Relaxed structures from a DFT study of a Si dangling bond (backed by three Si, a centre of the Pb family) near the interface of SiO2 on Si(001) (model 2)

They can include metastable forms and reference structures, such as a clean host or a free molecule. Learned potentials proposed many of the starting structures, and made any amorphous part.

A reaction's end (H6O84Si167), relaxed in HSE06:
257
Lattice="12.1738 0 0 0 12.1738 0 0.0833 -0.0539 29.9199" pbc="T T T"
H 12.086 8.161 0.071
Si 9.041 6.943 0.244
Si 7.027 10.745 0.552
Si 4.089 5.248 0.692
O 7.827 7.927 0.692
Si 0.928 0.405 0.836
O 8.584 5.574 0.968
Si 10.044 3.006 1.109
O 3.872 6.797 1.089
Si 11.138 7.747 1.117
H 3.523 1.221 1.166
Si 4.91 1.751 1.246
Si 12.175 4.096 1.241
O 2.04 11.427 1.168
Si 10.908 11.636 1.28
O 2.978 9.097 1.905
Si 7.304 8.846 1.962
Si 6.149 0.045 2.228
Si 1.123 2.335 2.305
Si 8.726 4.583 2.261
Si 4.733 3.753 2.384
Si 3.534 7.652 2.435
Si 9.917 1.145 2.495
Si 12.039 6.065 2.485
Si 10.986 9.649 2.485
Si 2.509 10.561 2.47
Si 5.581 8.004 3.523
Si 7.928 0.654 3.648
Si 6.731 4.264 3.552
Si 9.024 9.186 3.634
Si 4.353 11.49 3.624
Si 2.95 2.998 3.685
Si 1.786 6.672 3.714
Si 10.265 5.452 3.841
Si 0.631 10.216 3.84
Si 11.643 1.809 3.882
Si 6.125 6.123 4.902
Si 3.674 1.157 4.977
Si 7.303 2.469 4.999
Si 4.935 9.712 5.028
Si 8.488 10.989 5.028
Si 2.386 4.832 5.052
Si 9.631 7.347 5.053
Si 0.043 12.101 5.133
Si 10.969 3.648 5.167
Si 1.217 8.424 5.177
Si 4.287 5.472 6.305
Si 1.892 0.555 6.416
Si 5.481 1.821 6.351
Si 9.108 3.024 6.427
Si 7.851 6.697 6.407
Si 11.495 7.88 6.435
Si 3.1 9.087 6.407
Si 6.702 10.354 6.411
Si 10.333 11.532 6.406
Si 0.616 4.263 6.487
Si 6.091 0.006 7.737
Si 4.879 3.653 7.71
Si 3.679 7.262 7.741
Si 9.737 1.185 7.759
Si 1.251 2.39 7.766
Si 8.497 4.865 7.759
Si 12.14 6.082 7.814
Si 7.276 8.523 7.766
Si 10.935 9.72 7.78
Si 2.48 10.913 7.771
Si 7.919 0.576 9.102
Si 11.585 1.768 9.108
Si 3.068 3.029 9.107
Si 6.685 4.241 9.115
Si 10.316 5.45 9.144
Si 1.833 6.705 9.111
Si 5.464 7.906 9.125
Si 9.106 9.109 9.119
Si 0.62 10.322 9.107
Si 4.289 11.563 9.114
Si 10.944 3.589 10.448
Si 2.444 4.866 10.443
Si 3.668 1.195 10.481
Si 7.287 2.381 10.45
Si 6.101 6.088 10.466
Si 9.724 7.302 10.477
Si 1.226 8.523 10.493
Si 4.869 9.746 10.476
Si 8.525 10.938 10.476
Si 12.196 12.124 10.497
Si 5.487 1.781 11.85
Si 9.118 2.947 11.791
Si 0.603 4.24 11.766
Si 4.276 5.469 11.801
Si 7.912 6.715 11.84
Si 11.545 7.922 11.833
Si 3.046 9.174 11.848
Si 6.694 10.361 11.822
Si 10.363 11.492 11.848
Si 1.861 0.555 11.857
Si 1.249 2.434 13.111
Si 8.505 4.804 13.073
Si 12.127 6.055 13.109
Si 3.692 7.323 13.12
Si 9.713 1.124 13.182
Si 4.905 3.643 13.156
Si 7.352 8.594 13.191
Si 6.035 12.117 13.243
Si 10.98 9.706 13.288
Si 2.436 10.931 13.324
Si 11.604 1.771 14.414
Si 10.279 5.403 14.443
Si 1.805 6.727 14.354
Si 3.082 3.009 14.473
Si 6.746 4.244 14.506
Si 5.521 7.956 14.483
Si 7.878 0.503 14.568
Si 9.136 9.157 14.667
Si 0.596 10.334 14.72
Si 4.268 11.498 14.726
Si 2.567 4.965 15.648
Si 7.385 2.411 15.831
Si 10.96 3.559 15.75
Si 6.368 6.196 15.768
Si 9.406 7.104 15.823
Si 1.167 8.347 15.934
Si 12.196 0.139 15.973
Si 3.604 1.257 15.955
Si 4.865 9.567 16.088
Si 8.502 10.975 16.123
O 7.878 6.646 16.391
Si 0.613 4.478 16.865
Si 4.239 6.045 16.972
Si 11.491 7.285 17.072
Si 10.135 0.251 17.195
Si 5.528 1.956 17.157
Si 9.341 2.564 17.161
Si 3.214 8.223 17.255
Si 1.967 0.248 17.355
O 12.12 5.839 17.508
Si 6.758 9.965 17.508
O 5.304 3.328 18.007
O 5.973 0.846 18.246
H 1.553 1.672 18.254
O 11.348 8.047 18.489
Si 1.441 3.23 18.623
O 9.123 3.328 18.624
Si 4.325 4.436 18.646
O 2.999 8.475 18.867
O 2.931 3.674 19.029
Si 6.022 11.599 18.995
O 9.955 10.15 19.14
Si 7.31 8.419 19.321
O 8.853 7.851 19.382
Si 10.51 11.651 19.361
O 6.272 7.165 19.485
Si 10.27 8.626 19.514
O 4.558 11.317 19.628
O 12.073 11.705 19.83
O 0.501 3.256 19.915
O 4.953 4.949 20.039
Si 8.899 3.195 20.226
O 7.079 11.695 20.222
O 7.893 1.973 20.517
Si 2.941 8.295 20.474
H 7.118 9.241 20.535
O 9.655 0.067 20.605
Si 5.414 6.379 20.628
O 2.35 0.012 20.77
O 10.315 2.872 20.926
O 1.451 7.854 20.924
O 10.994 8.626 20.945
Si 8.133 0.451 21.001
O 8.256 4.491 20.959
O 4.085 7.247 20.972
Si 3.658 11.237 20.957
Si 0.773 12.127 21.134
O 3.218 9.708 21.186
Si 11.881 2.826 21.251
O 0.238 1.373 21.678
Si 12.212 7.892 21.711
O 11.714 6.363 21.847
O 6.34 6.01 21.911
O 4.536 11.676 22.232
Si 7.355 4.792 22.288
O 0.627 11.042 22.291
H 7.962 0.299 22.447
O 12.175 3.834 22.454
O 6.582 3.434 22.734
Si 11.975 5.316 23.033
O 0.145 8.661 23.14
Si 12.228 10.229 23.542
O 8.263 5.216 23.565
O 5.003 1.552 23.715
Si 4.612 -0.006 23.761
O 1.145 5.796 23.758
O 10.711 10.738 23.795
Si 6.12 2.646 24.072
O 10.795 5.397 24.112
O 3.166 11.932 24.444
Si 9.407 4.816 24.645
O 5.723 11.378 24.611
O 7.351 1.886 24.813
O 9.568 3.205 24.758
O 0.977 10.513 24.846
O 8.213 10.637 24.792
O 3.237 5.232 25.027
O 5.622 6.341 24.972
O 6.336 8.867 24.98
Si 9.731 11.103 25.028
O 5.463 3.73 25.061
O 9.666 0.549 25.207
Si 1.657 5.412 25.223
Si 8.847 1.93 25.441
Si 6.732 10.384 25.36
Si 4.745 5.088 25.5
Si 2.384 10.996 25.493
O 0.981 3.989 25.643
Si 6.03 7.594 25.905
O 3.292 9.723 25.9
O 9.134 5.47 26.098
O 1.285 6.626 26.228
O 10.318 10.205 26.234
O 2.899 2.454 26.59
Si 1.37 2.918 26.8
O 7.33 7.244 26.794
O 0.437 1.57 26.854
O 4.809 7.897 26.915
O 2.127 11.771 26.882
O 8.773 2.212 27.026
O 6.66 10.548 26.987
O 4.732 5.139 27.115
H 3.612 2.639 27.205
Si 8.238 6.021 27.321
Si 3.71 9.002 27.294
O 12.008 8.511 27.51
Si 1.08 7.441 27.612
Si 11.123 9.885 27.584
Si 0.893 0.238 27.691
O 7.285 4.796 27.804
O 12.003 11.214 27.875
O 2.408 8.312 27.951
O 5.399 2.904 28.107
O 1.138 3.704 28.174
Si 5.748 4.492 28.172
O 5.48 0.281 28.291
O 4.422 10.036 28.328
Si 5.827 10.861 28.369
O 9.283 0.159 28.527
Si 8.864 1.72 28.546
O 9.126 6.579 28.558
O 0.904 6.29 28.755
O 9.997 9.795 28.768
Si 5.843 1.66 29.06
O 1.27 0.735 29.187
O 7.437 1.81 29.289
Si 1.287 4.801 29.326
O 9.846 2.656 29.421
O 5.455 5.117 29.62
Si 9.39 11.094 29.603
O 2.847 4.737 29.803
